Relaxed structures: Fm-3m Ag(111) on Fddd BaAu2P4(111)

18 cells of Ag(111) on 2 of BaAu2P4(111), with [10-1] along [1-10]; the film is strained by +0.0% and −4.6% in the plane and +2.0% along its normal. The learned potential PET-MAD placed the film on the substrate, for up to three pairs of terminations. DFT then relaxed up to 6 Å on each side of the interface, with the rest of the substrate held and the rest of the film rigid, and the same atoms of each slab alone.

The interface (Ag90Au40Ba20P80), relaxed in r2SCAN+rVV10:
230
Lattice="5.5135 0 0 -1.6611 22.4853 0 0 0 50.4" pbc="T T F"
Au 3.5 3.47 6.851
Au -0.087 14.712 6.851
P 3.28 9.191 7.03
P -0.307 20.434 7.03
Ba 0.78 5.091 7.689
Ba 2.706 16.334 7.689
Au 1.253 8.537 7.829
Au 3.179 19.779 7.829
P 0.468 1.194 8.375
P 2.394 12.436 8.375
P 4.553 8.512 8.539
P 0.965 19.754 8.539
P 2.473 1.011 9.188
P 3.22 3.056 9.164
P 4.399 12.254 9.188
P -0.367 14.299 9.164
P 3.869 6.628 9.434
P 0.281 17.87 9.434
P -0.196 2.824 9.687
P 1.73 14.066 9.687
Au 1.726 6.766 10.37
Au 3.652 18.008 10.37
Ba 1.408 10.262 10.776
Ba 3.334 21.505 10.776
P -0.428 6.342 11.222
P 1.498 17.584 11.222
Au 2.302 0.798 11.561
Au 4.228 12.041 11.561
Au 5.156 2.35 11.973
Au 1.569 13.593 11.973
Ba 2.456 4.302 12.42
P 4.622 8.168 12.399
Ba -1.131 15.545 12.42
P 1.035 19.411 12.399
Au 2.456 7.777 13.255
Au -1.131 19.019 13.255
P 2.228 0.104 13.821
P 4.154 11.347 13.821
P 0.291 7.736 14.196
P 2.217 18.979 14.196
P 4.984 2.091 14.298
P 1.397 13.333 14.298
P 0.759 11.213 14.375
P 2.685 22.456 14.375
P -0.061 5.568 14.477
P 1.865 16.81 14.477
P 1.589 1.957 14.853
P 3.515 13.2 14.853
Au 3.287 5.527 15.418
Au -0.3 16.77 15.418
P 1.121 5.135 16.274
Ba 3.287 9.002 16.254
P 3.047 16.378 16.274
Ba -0.301 20.244 16.254
Au 0.53 10.841 16.696
Au 2.456 22.084 16.696
Au 1.361 1.234 17.089
Au 3.287 12.476 17.089
Ba 4.117 3.073 17.532
P 0.77 6.939 17.511
Ba 0.53 14.316 17.532
P 2.696 18.182 17.511
Au 4.117 6.548 18.367
Au 0.53 17.79 18.367
P 0.301 10.118 18.932
P 2.228 21.36 18.932
P 1.952 6.507 19.308
P 3.878 17.75 19.308
P 1.132 0.861 19.41
P 3.058 12.104 19.41
P 2.42 9.984 19.487
P -1.167 21.227 19.487
P 1.6 4.338 19.589
P 3.526 15.581 19.589
P 3.251 0.728 19.964
P -0.337 11.971 19.964
Au 4.948 4.298 20.53
Au 1.361 15.541 20.53
P 2.782 3.906 21.386
Ba -0.566 7.773 21.365
P -0.805 15.149 21.386
Ba 1.361 19.015 21.365
Au 2.191 9.612 21.808
Au -1.396 20.855 21.808
Au 3.022 0.004 22.201
Au -0.566 11.247 22.201
Ba 0.265 1.844 22.643
P 2.431 5.71 22.622
Ba 2.191 13.086 22.643
P -1.156 16.953 22.622
Au 0.265 5.318 23.479
Au 2.191 16.561 23.479
P 1.963 8.888 24.044
P 3.889 20.131 24.044
P 3.613 5.278 24.419
P 0.025 16.521 24.419
P -0.794 10.875 24.522
P 1.132 22.117 24.522
P 4.081 8.755 24.598
P 0.494 19.998 24.598
P 3.261 3.109 24.701
P -0.326 14.352 24.701
P 1.324 10.741 25.076
P 3.251 21.984 25.076
Au 1.096 3.069 25.641
Au 3.022 14.311 25.641
P 4.443 2.677 26.498
Ba 1.096 6.543 26.477
P 0.856 13.92 26.498
Ba 3.022 17.786 26.477
Au 3.881 8.504 26.932
Au 0.187 19.828 26.919
Au 3.059 21.347 27.324
Au 1.3 10.049 27.356
P 4.114 4.483 27.718
P 0.338 15.662 27.801
Ba 1.961 0.673 28.124
Ba 4.103 11.782 28.092
Au 1.917 4.043 28.444
Au 3.653 15.164 28.577
P 3.781 7.892 29.19
P -0.092 19.29 29.177
P -0.184 4.044 29.498
P 0.396 7.59 29.585
P 1.518 15.282 29.619
P 2.033 18.974 29.578
P 2.701 21.086 29.648
P 1.073 9.692 29.717
P 4.955 1.951 30.177
P 0.833 13.242 30.183
P -0.762 21.029 30.398
P 3.117 9.556 30.51
Ba 2.892 5.446 31.046
Ba -1.011 16.953 31.066
Au 4.244 13.303 31.233
Au 2.871 1.998 31.276
Au 0.21 7.139 31.887
P 2.072 12.63 31.871
Au 1.81 18.842 31.9
P 0.646 2.154 32.025
Ag 3.072 8.609 32.949
Ag -1.008 20.763 32.896
Ag 0.391 13.648 33.694
Ag 4.636 1.008 33.777
Ag 1.691 11.044 33.818
Ag 4.449 11.115 33.835
Ag 1.751 16.148 33.842
Ag 1.88 0.797 33.852
Ag 0.309 3.766 33.877
Ag 3.147 13.701 33.943
Ag 1.765 20.973 33.882
Ag 3.077 3.55 33.98
Ag 1.692 6.213 34.063
Ag 4.395 6.188 34.073
Ag 0.285 8.68 34.088
Ag -0.988 16.08 34.142
Ag 0.338 18.559 34.114
Ag 3.167 18.56 34.168
Ag 3.226 0.201 36.248
Ag 3.107 10.168 36.181
Ag 0.457 0.177 36.267
Ag 1.769 2.655 36.3
Ag 4.545 2.667 36.289
Ag 3.116 5.169 36.347
Ag 0.353 10.233 36.342
Ag 1.731 12.665 36.272
Ag 4.481 12.682 36.263
Ag 0.35 15.125 36.344
Ag 0.209 20.234 36.309
Ag 0.366 5.172 36.359
Ag 1.751 7.726 36.373
Ag 4.485 7.715 36.398
Ag 3.075 15.17 36.374
Ag -1.073 17.69 36.445
Ag 1.673 17.651 36.402
Ag 2.981 20.215 36.375
Ag 0.441 1.817 38.72
Ag 3.197 1.817 38.72
Ag 1.788 4.315 38.72
Ag 4.544 4.315 38.72
Ag 0.378 6.813 38.72
Ag 3.135 6.813 38.72
Ag 1.725 9.312 38.72
Ag 4.481 9.312 38.72
Ag 0.315 11.81 38.72
Ag 3.072 11.81 38.72
Ag 1.662 14.308 38.72
Ag 4.419 14.308 38.72
Ag 0.252 16.807 38.72
Ag 3.009 16.807 38.72
Ag -1.158 19.305 38.72
Ag 1.599 19.305 38.72
Ag 0.189 21.803 38.72
Ag 2.946 21.803 38.72
Ag 1.818 0.938 41.108
Ag 4.575 0.938 41.108
Ag 0.408 3.437 41.108
Ag 3.165 3.437 41.108
Ag 1.755 5.935 41.108
Ag 4.512 5.935 41.108
Ag 0.346 8.433 41.108
Ag 3.102 8.433 41.108
Ag 1.693 10.932 41.108
Ag 4.449 10.932 41.108
Ag 0.283 13.43 41.108
Ag 3.039 13.43 41.108
Ag -1.127 15.928 41.108
Ag 1.63 15.928 41.108
Ag 0.22 18.427 41.108
Ag 2.977 18.427 41.108
Ag -1.19 20.925 41.108
Ag 1.567 20.925 41.108
Ag 0.441 0.067 43.524
Ag 3.198 0.067 43.524
Ag 1.788 2.566 43.524
Ag 4.545 2.566 43.524
Ag 0.379 5.064 43.524
Ag 3.135 5.064 43.524
Ag 1.725 7.563 43.524
Ag 4.482 7.563 43.524
Ag 0.316 10.061 43.524
Ag 3.072 10.061 43.524
Ag 1.663 12.559 43.524
Ag 4.419 12.559 43.524
Ag 0.253 15.058 43.524
Ag 3.01 15.058 43.524
Ag -1.157 17.556 43.524
Ag 1.6 17.556 43.524
Ag 0.19 20.054 43.524
Ag 2.947 20.054 43.524

The strained slab of Fm-3m Ag(111) alone (Ag90), relaxed in r2SCAN+rVV10:
90
Lattice="5.5135 0 0 -1.6611 22.4853 0 0 0 23.04" pbc="T T F"
Ag 1.839 1.042 6.718
Ag 4.596 1.042 6.716
Ag 0.428 3.541 6.718
Ag 3.185 3.541 6.715
Ag 1.776 6.04 6.716
Ag 4.533 6.039 6.717
Ag 0.367 8.538 6.716
Ag 3.124 8.537 6.716
Ag 1.715 11.036 6.716
Ag 4.471 11.034 6.716
Ag 0.305 13.534 6.717
Ag 3.062 13.533 6.716
Ag -1.105 16.032 6.716
Ag 1.653 16.032 6.716
Ag 0.242 18.53 6.716
Ag 2.999 18.53 6.716
Ag -1.168 21.028 6.716
Ag 1.588 21.029 6.717
Ag 0.462 0.166 9.13
Ag 3.219 0.163 9.129
Ag 1.811 2.662 9.131
Ag 4.566 2.664 9.13
Ag 0.402 5.161 9.131
Ag 3.159 5.162 9.129
Ag 1.75 7.659 9.129
Ag 4.506 7.659 9.13
Ag 0.339 10.157 9.131
Ag 3.096 10.158 9.132
Ag 1.685 12.654 9.129
Ag 4.442 12.657 9.13
Ag 0.275 15.152 9.129
Ag 3.031 15.156 9.131
Ag -1.135 17.654 9.131
Ag 1.621 17.653 9.131
Ag 0.211 20.151 9.131
Ag 2.968 20.152 9.132
Ag 0.431 1.779 11.521
Ag 3.188 1.779 11.521
Ag 1.778 4.277 11.521
Ag 4.535 4.277 11.521
Ag 0.368 6.776 11.521
Ag 3.125 6.776 11.521
Ag 1.715 9.274 11.521
Ag 4.472 9.274 11.521
Ag 0.306 11.772 11.521
Ag 3.062 11.772 11.521
Ag 1.652 14.271 11.521
Ag 4.409 14.271 11.521
Ag 0.243 16.769 11.521
Ag 2.999 16.769 11.521
Ag -1.167 19.267 11.521
Ag 1.59 19.267 11.521
Ag 0.18 21.766 11.521
Ag 2.937 21.766 11.521
Ag 1.809 0.9 13.908
Ag 4.566 0.9 13.908
Ag 0.399 3.399 13.908
Ag 3.156 3.399 13.908
Ag 1.746 5.897 13.908
Ag 4.503 5.897 13.908
Ag 0.336 8.396 13.908
Ag 3.093 8.396 13.908
Ag 1.683 10.894 13.908
Ag 4.44 10.894 13.908
Ag 0.273 13.392 13.908
Ag 3.03 13.392 13.908
Ag -1.137 15.891 13.908
Ag 1.62 15.891 13.908
Ag 0.211 18.389 13.908
Ag 2.967 18.389 13.908
Ag -1.199 20.887 13.908
Ag 1.557 20.887 13.908
Ag 0.432 0.03 16.325
Ag 3.189 0.03 16.325
Ag 1.779 2.528 16.325
Ag 4.535 2.528 16.325
Ag 0.369 5.026 16.325
Ag 3.126 5.026 16.325
Ag 1.716 7.525 16.325
Ag 4.473 7.525 16.325
Ag 0.306 10.023 16.325
Ag 3.063 10.023 16.325
Ag 1.653 12.522 16.325
Ag 4.41 12.522 16.325
Ag 0.243 15.02 16.325
Ag 3 15.02 16.325
Ag -1.166 17.518 16.325
Ag 1.59 17.518 16.325
Ag 0.181 20.017 16.325
Ag 2.937 20.017 16.325

The interface (Ag90Au40Ba20P80), relaxed in r2SCAN+rVV10:
230
Lattice="5.5135 0 0 -1.6611 22.4853 0 0 0 50.4" pbc="T T F"
Au 0.475 2.021 6.687
Au 2.401 13.263 6.687
P 3.309 9.566 7.321
P -0.278 20.809 7.321
Ba 0.895 5.315 7.829
Ba 2.821 16.558 7.829
Au 1.268 8.837 8.04
Au 3.194 20.08 8.04
P 4.582 8.834 8.824
P 0.995 20.077 8.824
P 0.467 1.458 8.898
P 2.393 12.701 8.898
P 3.194 3.546 9.238
P -0.393 14.789 9.238
P 2.58 1.452 9.411
P 4.506 12.695 9.411
P 3.921 6.835 9.482
P 0.334 18.078 9.482
P 5.243 3.307 9.905
P 1.656 14.549 9.905
Au 1.791 6.881 10.491
Au 3.717 18.124 10.491
Ba 1.386 10.236 11.159
Ba 3.313 21.479 11.159
P -0.388 6.404 11.271
P 1.538 17.646 11.271
Au 2.292 0.895 11.691
Au 4.218 12.138 11.691
Au 5.155 2.462 12.095
Au 1.568 13.704 12.095
Ba 2.456 4.302 12.524
P 4.622 8.168 12.503
Ba -1.131 15.545 12.524
P 1.035 19.411 12.503
Au 2.456 7.777 13.359
Au -1.131 19.019 13.359
P 2.228 0.104 13.924
P 4.154 11.347 13.924
P 0.291 7.736 14.3
P 2.217 18.979 14.3
P 4.984 2.091 14.402
P 1.397 13.333 14.402
P 0.759 11.213 14.479
P 2.685 22.456 14.479
P -0.061 5.568 14.581
P 1.865 16.81 14.581
P 1.589 1.957 14.957
P 3.515 13.2 14.957
Au 3.287 5.527 15.522
Au -0.3 16.77 15.522
P 1.121 5.135 16.378
Ba 3.287 9.002 16.357
P 3.047 16.378 16.378
Ba -0.301 20.244 16.357
Au 0.53 10.841 16.8
Au 2.456 22.084 16.8
Au 1.361 1.234 17.193
Au 3.287 12.476 17.193
Ba 4.117 3.073 17.635
P 0.77 6.939 17.615
Ba 0.53 14.316 17.635
P 2.696 18.182 17.615
Au 4.117 6.548 18.471
Au 0.53 17.79 18.471
P 0.301 10.118 19.036
P 2.228 21.36 19.036
P 1.952 6.507 19.412
P 3.878 17.75 19.412
P 1.132 0.861 19.514
P 3.058 12.104 19.514
P 2.42 9.984 19.59
P -1.167 21.227 19.59
P 1.6 4.338 19.693
P 3.526 15.581 19.693
P 3.251 0.728 20.068
P -0.337 11.971 20.068
Au 4.948 4.298 20.633
Au 1.361 15.541 20.633
P 2.782 3.906 21.49
Ba -0.566 7.773 21.469
P -0.805 15.149 21.49
Ba 1.361 19.015 21.469
Au 2.191 9.612 21.911
Au -1.396 20.855 21.911
Au 3.022 0.004 22.305
Au -0.566 11.247 22.305
Ba 0.265 1.844 22.747
P 2.431 5.71 22.726
Ba 2.191 13.086 22.747
P -1.156 16.953 22.726
Au 0.265 5.318 23.582
Au 2.191 16.561 23.582
P 1.963 8.888 24.148
P 3.889 20.131 24.148
P 3.613 5.278 24.523
P 0.025 16.521 24.523
P -0.794 10.875 24.625
P 1.132 22.117 24.625
P 4.081 8.755 24.702
P 0.494 19.998 24.702
P 3.261 3.109 24.804
P -0.326 14.352 24.804
P 1.324 10.741 25.18
P 3.251 21.984 25.18
Au 1.096 3.069 25.745
Au 3.022 14.311 25.745
P 4.443 2.677 26.601
Ba 1.096 6.543 26.581
P 0.856 13.92 26.601
Ba 3.022 17.786 26.581
Au 3.858 8.524 27.036
Au 0.286 19.712 27.003
Au 3.109 21.274 27.438
Au 1.274 10.066 27.453
P 4.06 4.486 27.808
P 0.296 15.664 27.897
Ba 2.051 0.704 28.139
Ba 4.088 11.806 28.201
Au 1.867 4.06 28.57
Au 3.607 15.177 28.691
P 0.041 19.128 29.228
P 3.715 7.944 29.3
P -0.252 4.098 29.601
P 0.327 7.642 29.705
P 1.461 15.325 29.731
P 1.007 9.745 29.807
P 2.822 21.024 29.79
P 2.068 18.956 30.053
P 4.907 2.004 30.285
P 0.743 13.303 30.334
P -0.574 20.95 30.321
P 3.048 9.627 30.601
Ba 2.804 5.529 31.18
Ba -1.097 16.956 31.207
Au 2.808 2.09 31.363
Au 4.143 13.361 31.364
Au 0.127 7.284 32.023
P 1.974 12.724 32.032
P 0.588 2.35 32.115
Au 0.906 19.872 32.062
Ag 2.91 8.79 33.049
Ag -1.223 21.222 33.794
Ag 4.515 1.329 33.915
Ag 0.136 13.838 33.863
Ag 0.197 4 33.973
Ag 1.478 11.244 33.993
Ag 4.232 11.306 33.991
Ag 2.737 18.798 33.967
Ag 1.77 1.236 34.083
Ag 2.891 13.909 34.078
Ag 1.429 16.324 34.09
Ag 2.967 3.842 34.175
Ag 1.565 6.446 34.225
Ag 4.263 6.409 34.216
Ag 0.1 8.882 34.211
Ag 1.547 21.356 34.23
Ag 4.189 16.309 34.301
Ag -0.036 18.745 34.291
Ag 0.263 0.399 36.393
Ag 2.874 10.41 36.364
Ag 1.48 12.901 36.43
Ag 4.233 12.914 36.412
Ag 3.036 0.469 36.498
Ag 1.581 2.917 36.473
Ag 4.367 2.916 36.454
Ag 0.174 5.413 36.502
Ag 2.927 5.432 36.524
Ag 1.523 7.969 36.534
Ag 4.26 7.961 36.537
Ag 0.117 10.463 36.481
Ag 0.077 15.368 36.505
Ag 2.809 15.39 36.546
Ag 1.424 17.9 36.52
Ag 2.811 20.4 36.49
Ag 0.033 20.452 36.516
Ag 4.157 17.926 36.568
Ag 0.216 2.056 38.876
Ag 2.973 2.056 38.876
Ag 1.563 4.554 38.876
Ag 4.32 4.554 38.876
Ag 0.153 7.052 38.876
Ag 2.91 7.052 38.876
Ag 1.5 9.551 38.876
Ag 4.257 9.551 38.876
Ag 0.09 12.049 38.876
Ag 2.847 12.049 38.876
Ag 1.437 14.547 38.876
Ag 4.194 14.547 38.876
Ag 0.028 17.046 38.876
Ag 2.784 17.046 38.876
Ag -1.382 19.544 38.876
Ag 1.375 19.544 38.876
Ag -0.035 22.043 38.876
Ag 2.721 22.043 38.876
Ag 1.594 1.177 41.264
Ag 4.35 1.177 41.264
Ag 0.184 3.676 41.264
Ag 2.941 3.676 41.264
Ag 1.531 6.174 41.264
Ag 4.288 6.174 41.264
Ag 0.121 8.672 41.264
Ag 2.878 8.672 41.264
Ag 1.468 11.171 41.264
Ag 4.225 11.171 41.264
Ag 0.058 13.669 41.264
Ag 2.815 13.669 41.264
Ag 1.405 16.167 41.264
Ag 4.162 16.167 41.264
Ag -0.005 18.666 41.264
Ag 2.752 18.666 41.264
Ag -1.414 21.164 41.264
Ag 1.342 21.164 41.264
Ag 0.217 0.307 43.68
Ag 2.973 0.307 43.68
Ag 1.564 2.805 43.68
Ag 4.321 2.805 43.68
Ag 0.154 5.303 43.68
Ag 2.911 5.303 43.68
Ag 1.501 7.802 43.68
Ag 4.258 7.802 43.68
Ag 0.091 10.3 43.68
Ag 2.848 10.3 43.68
Ag 1.438 12.798 43.68
Ag 4.195 12.798 43.68
Ag 0.028 15.297 43.68
Ag 2.785 15.297 43.68
Ag 1.375 17.795 43.68
Ag 4.132 17.795 43.68
Ag -0.035 20.294 43.68
Ag 2.722 20.294 43.68

The interface (Ag90Au40Ba20P80), relaxed in r2SCAN+rVV10:
230
Lattice="5.5135 0 0 -1.6611 22.4853 0 0 0 50.4" pbc="T T F"
Ba 3.819 0.257 6.564
Ba 0.231 11.499 6.564
Au 3.313 3.715 6.935
P 3.291 9.38 6.898
Au -0.275 14.958 6.935
P -0.296 20.623 6.898
Au 1.239 8.671 7.728
Au 3.166 19.913 7.728
P 0.64 1.189 8.448
P 2.566 12.431 8.448
P 4.542 8.723 8.51
P 0.954 19.965 8.51
P 2.655 1.099 9.224
P 3.421 3.193 9.153
P 3.82 6.772 9.215
P 4.581 12.341 9.224
P -0.166 14.435 9.153
P 0.233 18.015 9.215
P 0.025 2.981 9.576
P 1.952 14.223 9.576
Au 1.653 6.793 10.074
Au 3.579 18.036 10.074
Ba 1.58 10.14 10.863
Ba 3.506 21.382 10.863
P 5.033 6.391 10.992
P 1.446 17.634 10.992
Au 2.43 0.801 11.511
Au 4.356 12.043 11.511
Au 5.19 2.382 11.84
Au 1.602 13.625 11.84
Ba 2.456 4.302 12.306
P 4.622 8.168 12.285
Ba -1.131 15.545 12.306
P 1.035 19.411 12.285
Au 2.456 7.777 13.141
Au -1.131 19.019 13.141
P 2.228 0.104 13.706
P 4.154 11.347 13.706
P 0.291 7.736 14.082
P 2.217 18.979 14.082
P 4.984 2.091 14.184
P 1.397 13.333 14.184
P 0.759 11.213 14.261
P 2.685 22.456 14.261
P -0.061 5.568 14.363
P 1.865 16.81 14.363
P 1.589 1.957 14.738
P 3.515 13.2 14.738
Au 3.287 5.527 15.304
Au -0.3 16.77 15.304
Ba 3.287 9.002 16.139
Ba -0.301 20.244 16.139
P 1.121 5.135 16.16
P 3.047 16.378 16.16
Au 0.53 10.841 16.582
Au 2.456 22.084 16.582
Au 1.361 1.234 16.975
Au 3.287 12.476 16.975
Ba 4.117 3.073 17.417
P 0.77 6.939 17.396
Ba 0.53 14.316 17.417
P 2.696 18.182 17.396
Au 4.117 6.548 18.253
Au 0.53 17.79 18.253
P 0.301 10.118 18.818
P 2.228 21.36 18.818
P 1.952 6.507 19.194
P 3.878 17.75 19.194
P 1.132 0.861 19.296
P 3.058 12.104 19.296
P 2.42 9.984 19.372
P -1.167 21.227 19.372
P 1.6 4.338 19.475
P 3.526 15.581 19.475
P 3.251 0.728 19.85
P -0.337 11.971 19.85
Au 4.948 4.298 20.415
Au 1.361 15.541 20.415
P 2.782 3.906 21.272
Ba -0.566 7.773 21.251
P -0.805 15.149 21.272
Ba 1.361 19.015 21.251
Au 2.191 9.612 21.693
Au -1.396 20.855 21.693
Au 3.022 0.004 22.086
Au -0.566 11.247 22.086
Ba 0.265 1.844 22.529
P 2.431 5.71 22.508
Ba 2.191 13.086 22.529
P -1.156 16.953 22.508
Au 0.265 5.318 23.364
Au 2.191 16.561 23.364
P 1.963 8.888 23.93
P 3.889 20.131 23.93
P 3.613 5.278 24.305
P 0.025 16.521 24.305
P -0.794 10.875 24.407
P 1.132 22.117 24.407
P 4.081 8.755 24.484
P 0.494 19.998 24.484
P 3.261 3.109 24.586
P -0.326 14.352 24.586
P 1.324 10.741 24.962
P 3.251 21.984 24.962
Au 1.096 3.069 25.527
Au 3.022 14.311 25.527
P 4.443 2.677 26.383
Ba 1.096 6.543 26.363
P 0.856 13.92 26.383
Ba 3.022 17.786 26.363
Au 3.895 8.351 26.823
Au 0.317 19.608 26.821
Au 1.102 9.87 27.072
Au 3.05 21.101 27.082
Ba 1.975 0.662 27.656
P 3.919 4.385 27.721
Ba 3.909 11.897 27.669
P 0.35 15.603 27.778
Au 1.779 3.95 28.642
Au 3.719 15.147 28.678
P 3.59 7.55 29.047
P 0.061 18.825 29.049
P 0.889 9.291 29.264
P 2.899 20.5 29.284
P 5.119 4.167 29.532
P 0.17 7.237 29.619
P 1.551 15.304 29.589
P 2.146 18.443 29.585
P 2.891 9.408 30.008
P -0.614 20.682 30.043
P 4.418 2.241 30.376
P 0.791 13.374 30.354
Au 2.278 2.453 31.341
Au 4.18 13.621 31.328
Ba -0.304 10.535 31.649
Ba 1.82 21.846 31.649
Au 2.016 17.982 31.888
Au 0.336 7.145 31.972
P 2.061 12.871 32.079
P 0.12 2.135 32.185
Ag 0.481 13.796 33.962
Ag 3.322 3.744 34.089
Ag 0.561 3.824 34.063
Ag 1.91 6.272 34.13
Ag -0.917 16.31 34.088
Ag 1.835 16.296 34.109
Ag 0.439 18.772 34.077
Ag 2.006 1.24 34.247
Ag 4.636 6.26 34.247
Ag 3.276 8.772 34.162
Ag 1.887 11.258 34.212
Ag 3.267 13.839 34.187
Ag 3.204 18.778 34.22
Ag -0.986 21.233 34.236
Ag 4.748 1.205 34.317
Ag 0.525 8.72 34.312
Ag 4.621 11.285 34.535
Ag 1.75 21.189 34.572
Ag 1.979 4.649 36.526
Ag -0.871 14.648 36.524
Ag 0.634 2.192 36.623
Ag 3.383 2.172 36.618
Ag 4.729 4.64 36.583
Ag 3.309 7.141 36.61
Ag 1.927 9.671 36.596
Ag 1.863 14.669 36.561
Ag 0.459 17.127 36.565
Ag 3.232 17.115 36.6
Ag -0.926 19.621 36.586
Ag 0.569 7.118 36.665
Ag 4.677 9.607 36.693
Ag 0.533 12.191 36.669
Ag 3.253 12.199 36.697
Ag 1.822 19.566 36.726
Ag 0.366 22.176 36.699
Ag 3.16 22.157 36.704
Ag 0.675 0.528 39.016
Ag 3.432 0.528 39.016
Ag 2.022 3.026 39.016
Ag 4.779 3.026 39.016
Ag 0.612 5.525 39.016
Ag 3.369 5.525 39.016
Ag 1.959 8.023 39.016
Ag 4.716 8.023 39.016
Ag 0.549 10.521 39.016
Ag 3.306 10.521 39.016
Ag -0.86 13.02 39.016
Ag 1.896 13.02 39.016
Ag 0.486 15.518 39.016
Ag 3.243 15.518 39.016
Ag -0.923 18.017 39.016
Ag 1.833 18.017 39.016
Ag 0.424 20.515 39.016
Ag 3.18 20.515 39.016
Ag 2.054 1.406 41.403
Ag 4.811 1.406 41.403
Ag 0.644 3.905 41.403
Ag 3.401 3.905 41.403
Ag 1.991 6.403 41.403
Ag 4.748 6.403 41.403
Ag 0.582 8.901 41.403
Ag 3.338 8.901 41.403
Ag -0.828 11.4 41.403
Ag 1.929 11.4 41.403
Ag 0.519 13.898 41.403
Ag 3.275 13.898 41.403
Ag -0.891 16.397 41.403
Ag 1.866 16.397 41.403
Ag 0.456 18.895 41.403
Ag 3.213 18.895 41.403
Ag -0.954 21.393 41.403
Ag 1.803 21.393 41.403
Ag 0.674 2.277 43.82
Ag 3.431 2.277 43.82
Ag 2.021 4.775 43.82
Ag 4.778 4.775 43.82
Ag 0.612 7.274 43.82
Ag 3.368 7.274 43.82
Ag 1.958 9.772 43.82
Ag 4.715 9.772 43.82
Ag 0.549 12.271 43.82
Ag 3.305 12.271 43.82
Ag -0.861 14.769 43.82
Ag 1.896 14.769 43.82
Ag 0.486 17.267 43.82
Ag 3.243 17.267 43.82
Ag -0.924 19.766 43.82
Ag 1.833 19.766 43.82
Ag 0.423 22.264 43.82
Ag 3.18 22.264 43.82
